Relaxed structures from a DFT study of the Ir vacancy on fcc Ir(311)

They can include metastable forms and reference structures, such as a clean host or a free molecule. Learned potentials proposed many of the starting structures, and made any amorphous part.

A slab (Ir71), relaxed in r2SCAN with the first 32 atoms held:
71
Lattice="5.4376 9.0173 0 -5.4376 9.0173 0 0 0 24" pbc="T T F"
Ir 0 1.639 6.5
Ir -1.359 6.148 6.5
Ir 1.359 6.148 6.5
Ir -2.719 10.657 6.5
Ir 0 10.657 6.5
Ir 2.719 10.657 6.5
Ir -1.359 15.165 6.5
Ir 1.359 15.165 6.5
Ir -1.359 3.689 7.659
Ir 1.359 3.689 7.659
Ir -2.719 8.198 7.659
Ir 0 8.197 7.659
Ir 2.719 8.197 7.659
Ir -1.359 12.706 7.659
Ir 1.359 12.706 7.659
Ir 0 17.215 7.659
Ir -2.719 5.738 8.819
Ir 0 5.738 8.819
Ir 2.719 5.738 8.819
Ir -4.078 10.247 8.819
Ir -1.359 10.247 8.819
Ir 1.359 10.247 8.819
Ir 4.078 10.247 8.819
Ir 0 14.755 8.819
Ir 0 3.279 9.978
Ir -4.078 7.788 9.978
Ir -1.359 7.788 9.978
Ir 1.359 7.788 9.978
Ir 4.078 7.788 9.978
Ir -2.719 12.296 9.978
Ir 0 12.296 9.978
Ir 2.719 12.296 9.978
Ir 0.001 0.824 11.113
Ir -1.362 5.333 11.114
Ir 1.359 5.336 11.11
Ir -2.719 9.84 11.124
Ir -0.001 9.841 11.113
Ir 2.719 9.842 11.122
Ir -1.359 14.353 11.11
Ir 1.361 14.351 11.114
Ir -1.363 2.875 12.258
Ir 1.349 2.877 12.268
Ir -2.719 7.407 12.296
Ir -0.003 7.392 12.263
Ir 2.719 7.371 12.272
Ir -1.349 11.894 12.268
Ir 1.364 11.892 12.258
Ir 0.003 16.409 12.263
Ir 2.719 4.948 13.407
Ir -2.719 4.969 13.425
Ir -0.014 4.956 13.409
Ir 1.345 9.465 13.393
Ir 4.093 9.464 13.393
Ir 0.014 13.974 13.408
Ir -4.043 9.449 13.477
Ir -1.394 9.449 13.477
Ir -4.091 6.98 14.573
Ir -1.347 6.98 14.573
Ir -2.719 11.513 14.563
Ir 2.719 11.466 14.639
Ir 0.019 2.43 14.666
Ir 1.359 6.934 14.66
Ir 4.079 6.934 14.66
Ir -0.019 11.447 14.666
Ir -1.363 4.45 15.585
Ir 1.352 4.469 15.584
Ir 0.084 8.963 15.566
Ir 2.719 8.957 15.563
Ir 5.354 8.963 15.566
Ir -1.352 13.486 15.584
Ir 1.363 13.467 15.585

A slab (Ir164), relaxed in r2SCAN with the first 90 atoms held:
164
Lattice="-6.797 13.5259 0 -13.5941 0 0 0 0 27" pbc="T T F"
Ir -12.235 2.049 6.5
Ir -9.516 2.049 6.5
Ir -6.797 2.049 6.5
Ir -4.078 2.049 6.5
Ir -1.359 2.049 6.5
Ir -16.313 6.558 6.5
Ir -13.594 6.558 6.5
Ir -10.875 6.558 6.5
Ir -8.156 6.558 6.5
Ir -5.438 6.558 6.5
Ir -17.672 11.067 6.5
Ir -14.954 11.067 6.5
Ir -12.235 11.067 6.5
Ir -9.516 11.067 6.5
Ir -6.797 11.067 6.5
Ir -13.594 4.099 7.659
Ir -10.875 4.099 7.659
Ir -8.156 4.099 7.659
Ir -5.438 4.099 7.659
Ir -2.719 4.099 7.659
Ir -17.672 8.607 7.659
Ir -14.954 8.607 7.659
Ir -12.235 8.607 7.659
Ir -9.516 8.607 7.659
Ir -6.797 8.607 7.659
Ir -19.032 13.116 7.659
Ir -16.313 13.116 7.659
Ir -13.594 13.116 7.659
Ir -10.875 13.116 7.659
Ir -8.156 13.116 7.659
Ir -13.594 1.639 8.819
Ir -10.875 1.639 8.819
Ir -8.156 1.639 8.819
Ir -5.438 1.639 8.819
Ir -2.719 1.639 8.819
Ir -14.954 6.148 8.819
Ir -12.235 6.148 8.819
Ir -9.516 6.148 8.819
Ir -6.797 6.148 8.819
Ir -4.078 6.148 8.819
Ir -16.313 10.657 8.819
Ir -13.594 10.657 8.819
Ir -10.875 10.657 8.819
Ir -8.156 10.657 8.819
Ir -5.438 10.657 8.819
Ir -14.954 3.689 9.978
Ir -12.235 3.689 9.978
Ir -9.516 3.689 9.978
Ir -6.797 3.689 9.978
Ir -4.078 3.689 9.978
Ir -16.313 8.197 9.978
Ir -13.594 8.197 9.978
Ir -10.875 8.197 9.978
Ir -8.156 8.197 9.978
Ir -5.438 8.197 9.978
Ir -17.672 12.706 9.978
Ir -14.954 12.706 9.978
Ir -12.235 12.706 9.978
Ir -9.516 12.706 9.978
Ir -6.797 12.706 9.978
Ir -12.235 1.23 11.137
Ir -9.516 1.23 11.137
Ir -6.797 1.23 11.137
Ir -4.078 1.23 11.137
Ir -1.359 1.23 11.137
Ir -16.313 5.738 11.137
Ir -13.594 5.738 11.137
Ir -10.875 5.738 11.137
Ir -8.156 5.738 11.137
Ir -5.438 5.738 11.137
Ir -17.672 10.247 11.137
Ir -14.954 10.247 11.137
Ir -12.235 10.247 11.137
Ir -9.516 10.247 11.137
Ir -6.797 10.247 11.137
Ir -13.594 3.279 12.296
Ir -10.875 3.279 12.296
Ir -8.156 3.279 12.296
Ir -5.438 3.279 12.296
Ir -2.719 3.279 12.296
Ir -14.954 7.788 12.296
Ir -12.235 7.788 12.296
Ir -9.516 7.788 12.296
Ir -6.797 7.788 12.296
Ir -4.078 7.788 12.296
Ir -19.032 12.296 12.296
Ir -16.313 12.296 12.296
Ir -13.594 12.296 12.296
Ir -10.875 12.296 12.296
Ir -8.156 12.296 12.296
Ir -13.593 0.822 13.47
Ir -10.875 0.825 13.463
Ir -8.157 0.825 13.463
Ir -5.438 0.822 13.47
Ir -2.719 0.822 13.467
Ir -14.955 5.332 13.467
Ir -12.233 5.331 13.465
Ir -9.516 5.333 13.462
Ir -6.799 5.331 13.465
Ir -4.076 5.332 13.467
Ir -16.313 9.835 13.475
Ir -13.591 9.839 13.467
Ir -10.874 9.838 13.467
Ir -8.157 9.838 13.467
Ir -5.44 9.839 13.467
Ir -14.955 2.866 14.614
Ir -12.244 2.877 14.619
Ir -9.516 2.851 14.626
Ir -6.788 2.877 14.619
Ir -4.077 2.866 14.614
Ir -16.313 7.393 14.644
Ir -13.593 7.386 14.611
Ir -10.879 7.375 14.614
Ir -8.153 7.375 14.614
Ir -5.439 7.386 14.611
Ir -17.68 11.874 14.611
Ir -14.945 11.874 14.61
Ir -12.233 11.887 14.607
Ir -9.516 11.886 14.616
Ir -6.798 11.887 14.607
Ir -12.239 0.44 15.74
Ir -6.792 0.44 15.74
Ir -4.076 0.442 15.744
Ir -1.362 0.441 15.744
Ir -10.873 4.937 15.733
Ir -8.159 4.937 15.733
Ir -13.599 4.951 15.744
Ir -5.433 4.951 15.744
Ir -12.231 9.455 15.738
Ir -9.516 9.46 15.721
Ir -6.801 9.455 15.737
Ir -9.516 0.433 15.752
Ir -2.719 4.957 15.758
Ir -17.638 9.437 15.804
Ir -14.987 9.438 15.805
Ir -14.936 6.972 16.924
Ir -4.095 6.972 16.924
Ir -16.312 11.509 16.903
Ir -13.592 2.429 17.028
Ir -10.882 2.433 17.026
Ir -8.15 2.433 17.026
Ir -5.439 2.429 17.028
Ir -2.719 2.442 17.008
Ir -12.22 6.921 17.035
Ir -9.515 6.915 17.017
Ir -6.81 6.921 17.034
Ir -19.016 11.435 17.026
Ir -13.609 11.436 17.025
Ir -10.879 11.447 17.02
Ir -8.152 11.447 17.019
Ir -9.516 4.449 17.915
Ir -14.956 4.457 17.924
Ir -12.236 4.456 17.917
Ir -6.795 4.456 17.917
Ir -4.075 4.457 17.924
Ir -13.522 8.957 17.899
Ir -10.848 8.952 17.905
Ir -8.183 8.952 17.905
Ir -5.509 8.959 17.9
Ir -17.677 13.481 17.924
Ir -14.948 13.481 17.924
Ir -12.234 13.463 17.914
Ir -9.516 13.464 17.914
Ir -6.797 13.463 17.914

A slab (Ir164), relaxed in r2SCAN with the first 90 atoms held:
164
Lattice="-6.797 13.5259 0 -13.5941 0 0 0 0 27" pbc="T T F"
Ir -12.235 2.049 6.5
Ir -9.516 2.049 6.5
Ir -6.797 2.049 6.5
Ir -4.078 2.049 6.5
Ir -1.359 2.049 6.5
Ir -16.313 6.558 6.5
Ir -13.594 6.558 6.5
Ir -10.875 6.558 6.5
Ir -8.156 6.558 6.5
Ir -5.438 6.558 6.5
Ir -17.672 11.067 6.5
Ir -14.954 11.067 6.5
Ir -12.235 11.067 6.5
Ir -9.516 11.067 6.5
Ir -6.797 11.067 6.5
Ir -13.594 4.099 7.659
Ir -10.875 4.099 7.659
Ir -8.156 4.099 7.659
Ir -5.438 4.099 7.659
Ir -2.719 4.099 7.659
Ir -17.672 8.607 7.659
Ir -14.954 8.607 7.659
Ir -12.235 8.607 7.659
Ir -9.516 8.607 7.659
Ir -6.797 8.607 7.659
Ir -19.032 13.116 7.659
Ir -16.313 13.116 7.659
Ir -13.594 13.116 7.659
Ir -10.875 13.116 7.659
Ir -8.156 13.116 7.659
Ir -13.594 1.639 8.819
Ir -10.875 1.639 8.819
Ir -8.156 1.639 8.819
Ir -5.438 1.639 8.819
Ir -2.719 1.639 8.819
Ir -14.954 6.148 8.819
Ir -12.235 6.148 8.819
Ir -9.516 6.148 8.819
Ir -6.797 6.148 8.819
Ir -4.078 6.148 8.819
Ir -16.313 10.657 8.819
Ir -13.594 10.657 8.819
Ir -10.875 10.657 8.819
Ir -8.156 10.657 8.819
Ir -5.438 10.657 8.819
Ir -14.954 3.689 9.978
Ir -12.235 3.689 9.978
Ir -9.516 3.689 9.978
Ir -6.797 3.689 9.978
Ir -4.078 3.689 9.978
Ir -16.313 8.197 9.978
Ir -13.594 8.197 9.978
Ir -10.875 8.197 9.978
Ir -8.156 8.197 9.978
Ir -5.438 8.197 9.978
Ir -17.672 12.706 9.978
Ir -14.954 12.706 9.978
Ir -12.235 12.706 9.978
Ir -9.516 12.706 9.978
Ir -6.797 12.706 9.978
Ir -12.235 1.23 11.137
Ir -9.516 1.23 11.137
Ir -6.797 1.23 11.137
Ir -4.078 1.23 11.137
Ir -1.359 1.23 11.137
Ir -16.313 5.738 11.137
Ir -13.594 5.738 11.137
Ir -10.875 5.738 11.137
Ir -8.156 5.738 11.137
Ir -5.438 5.738 11.137
Ir -17.672 10.247 11.137
Ir -14.954 10.247 11.137
Ir -12.235 10.247 11.137
Ir -9.516 10.247 11.137
Ir -6.797 10.247 11.137
Ir -13.594 3.279 12.296
Ir -10.875 3.279 12.296
Ir -8.156 3.279 12.296
Ir -5.438 3.279 12.296
Ir -2.719 3.279 12.296
Ir -14.954 7.788 12.296
Ir -12.235 7.788 12.296
Ir -9.516 7.788 12.296
Ir -6.797 7.788 12.296
Ir -4.078 7.788 12.296
Ir -19.032 12.296 12.296
Ir -16.313 12.296 12.296
Ir -13.594 12.296 12.296
Ir -10.875 12.296 12.296
Ir -8.156 12.296 12.296
Ir -13.593 0.823 13.473
Ir -10.876 0.829 13.47
Ir -8.156 0.826 13.468
Ir -5.437 0.829 13.47
Ir -2.72 0.822 13.473
Ir -14.953 5.331 13.473
Ir -12.236 5.329 13.469
Ir -9.514 5.328 13.465
Ir -6.798 5.328 13.465
Ir -4.076 5.329 13.469
Ir -16.323 9.84 13.456
Ir -13.584 9.84 13.456
Ir -10.873 9.841 13.461
Ir -8.156 9.836 13.473
Ir -5.44 9.841 13.461
Ir -14.954 2.869 14.616
Ir -12.24 2.876 14.622
Ir -9.524 2.866 14.632
Ir -6.789 2.866 14.632
Ir -4.073 2.876 14.622
Ir -16.326 7.389 14.632
Ir -13.581 7.389 14.632
Ir -10.873 7.378 14.611
Ir -8.156 7.373 14.614
Ir -5.44 7.378 14.611
Ir -17.675 11.877 14.623
Ir -14.954 11.889 14.588
Ir -12.232 11.877 14.622
Ir -9.515 11.886 14.611
Ir -6.798 11.886 14.611
Ir -12.237 0.437 15.744
Ir -4.075 0.437 15.744
Ir -1.359 0.446 15.748
Ir -10.882 4.949 15.747
Ir -8.156 4.934 15.736
Ir -5.43 4.948 15.747
Ir -9.519 9.45 15.722
Ir -6.793 9.45 15.722
Ir -14.953 9.45 15.658
Ir -9.516 0.409 15.754
Ir -6.797 0.409 15.754
Ir -13.603 4.984 15.772
Ir -2.71 4.984 15.772
Ir -17.665 9.434 15.768
Ir -12.242 9.434 15.768
Ir -12.211 6.984 16.939
Ir -4.101 6.984 16.939
Ir -13.597 2.445 17.016
Ir -10.875 2.413 17.042
Ir -8.156 2.414 17.034
Ir -5.438 2.413 17.042
Ir -2.716 2.445 17.016
Ir -9.51 6.909 17.027
Ir -6.803 6.909 17.027
Ir -14.953 7.054 16.968
Ir -19.014 11.423 17.033
Ir -16.309 11.412 17.013
Ir -13.598 11.413 17.013
Ir -10.892 11.422 17.033
Ir -8.156 11.443 17.016
Ir -9.516 4.441 17.917
Ir -6.797 4.441 17.917
Ir -14.953 4.472 17.927
Ir -12.234 4.452 17.924
Ir -4.079 4.452 17.924
Ir -10.791 8.961 17.903
Ir -8.156 8.951 17.903
Ir -5.521 8.961 17.903
Ir -17.671 13.45 17.916
Ir -12.236 13.45 17.916
Ir -14.953 13.48 17.944
Ir -9.515 13.454 17.913
Ir -6.798 13.454 17.913
Ir -14.952 9.425 18.095
